Relaxed structures: TcPdO4

Biaxial strain was applied to TcPdO4 in the (001) plane. Positive strain is tensile. Indices refer to the conventional cell of the ordered crystal (P21/c). On the tetragonal axes of the simpler crystal in which Tc and Pd aren't told apart, (001) is of the type {101}. The atoms and the rest of the lattice relaxed, so that the only stress is the imposed one.

TcPdO4 (P21/c), relaxed in PBEsol (Quantum ESPRESSO):
{"group": "P2_1/c", "cell": {"a": 5.581, "b": 4.527, "c": 5.591, "beta": 112.76}, "sites": [["O", "4e", 0.1474, 0.2353, 0.3265], ["O", "4e", 0.3201, 0.698, 0.6472], ["Pd", "2d", 0.5, 0, 0.5], ["Tc", "2a", 0, 0, 0]]}

TcPdO4 (P21/c), -1.5% biaxial strain in the (001) plane, relaxed in r2SCAN (VASP):
{"group": "P2_1/c", "cell": {"a": 5.481, "b": 4.477, "c": 5.662, "beta": 112.19}, "sites": [["O", "4e", 0.151, 0.2369, 0.3269], ["O", "4e", 0.3232, 0.6985, 0.6503], ["Pd", "2d", 0.5, 0, 0.5], ["Tc", "2a", 0, 0, 0]]}

TcPdO4 (P21/c), -1.5% biaxial strain in the (001) plane, relaxed in PBEsol (Quantum ESPRESSO):
{"group": "P2_1/c", "cell": {"a": 5.496, "b": 4.46, "c": 5.65, "beta": 112.32}, "sites": [["O", "4e", 0.1505, 0.2377, 0.3244], ["O", "4e", 0.3215, 0.7008, 0.6499], ["Pd", "2d", 0.5, 0, 0.5], ["Tc", "2a", 0, 0, 0]]}

TcPdO4 (P21/c), +1.5% biaxial strain in the (001) plane, relaxed in r2SCAN (VASP):
{"group": "P2_1/c", "cell": {"a": 5.647, "b": 4.613, "c": 5.55, "beta": 113.04}, "sites": [["O", "4e", 0.1443, 0.2331, 0.3303], ["O", "4e", 0.3202, 0.6926, 0.6452], ["Pd", "2d", 0.5, 0, 0.5], ["Tc", "2a", 0, 0, 0]]}

TcPdO4 (P21/c), +1.5% biaxial strain in the (001) plane, relaxed in PBEsol (Quantum ESPRESSO):
{"group": "P2_1/c", "cell": {"a": 5.663, "b": 4.595, "c": 5.537, "beta": 113.2}, "sites": [["O", "4e", 0.1434, 0.2332, 0.3281], ["O", "4e", 0.319, 0.6942, 0.6446], ["Pd", "2d", 0.5, 0, 0.5], ["Tc", "2a", 0, 0, 0]]}

TcPdO4 (P21/c), +3% biaxial strain in the (001) plane, relaxed in r2SCAN (VASP):
{"group": "P2_1/c", "cell": {"a": 5.731, "b": 4.681, "c": 5.497, "beta": 113.38}, "sites": [["O", "4e", 0.1382, 0.232, 0.3297], ["O", "4e", 0.3194, 0.6878, 0.6425], ["Pd", "2d", 0.5, 0, 0.5], ["Tc", "2a", 0, 0, 0]]}

TcPdO4 (P21/c), +3% biaxial strain in the (001) plane, relaxed in PBEsol (Quantum ESPRESSO):
{"group": "P2_1/c", "cell": {"a": 5.747, "b": 4.663, "c": 5.486, "beta": 113.62}, "sites": [["O", "4e", 0.138, 0.2308, 0.3289], ["O", "4e", 0.3182, 0.6897, 0.6416], ["Pd", "2d", 0.5, 0, 0.5], ["Tc", "2a", 0, 0, 0]]}

TcPdO4 (P21/c), +3% biaxial strain in the (001) plane, other dimensions held, relaxed in r2SCAN (VASP):
{"group": "P2_1/c", "cell": {"a": 5.732, "b": 4.681, "c": 5.629, "beta": 113.23}, "sites": [["O", "4e", 0.1377, 0.2314, 0.3287], ["O", "4e", 0.3194, 0.6833, 0.6431], ["Pd", "2d", 0.5, 0, 0.5], ["Tc", "2a", 0, 0, 0]]}

TcPdO4 (P21/c), +3% biaxial strain in the (001) plane, other dimensions held, relaxed in PBEsol (Quantum ESPRESSO):
{"group": "P2_1/c", "cell": {"a": 5.748, "b": 4.663, "c": 5.616, "beta": 113.37}, "sites": [["O", "4e", 0.1363, 0.2304, 0.3268], ["O", "4e", 0.3191, 0.6843, 0.6421], ["Pd", "2d", 0.5, 0, 0.5], ["Tc", "2a", 0, 0, 0]]}
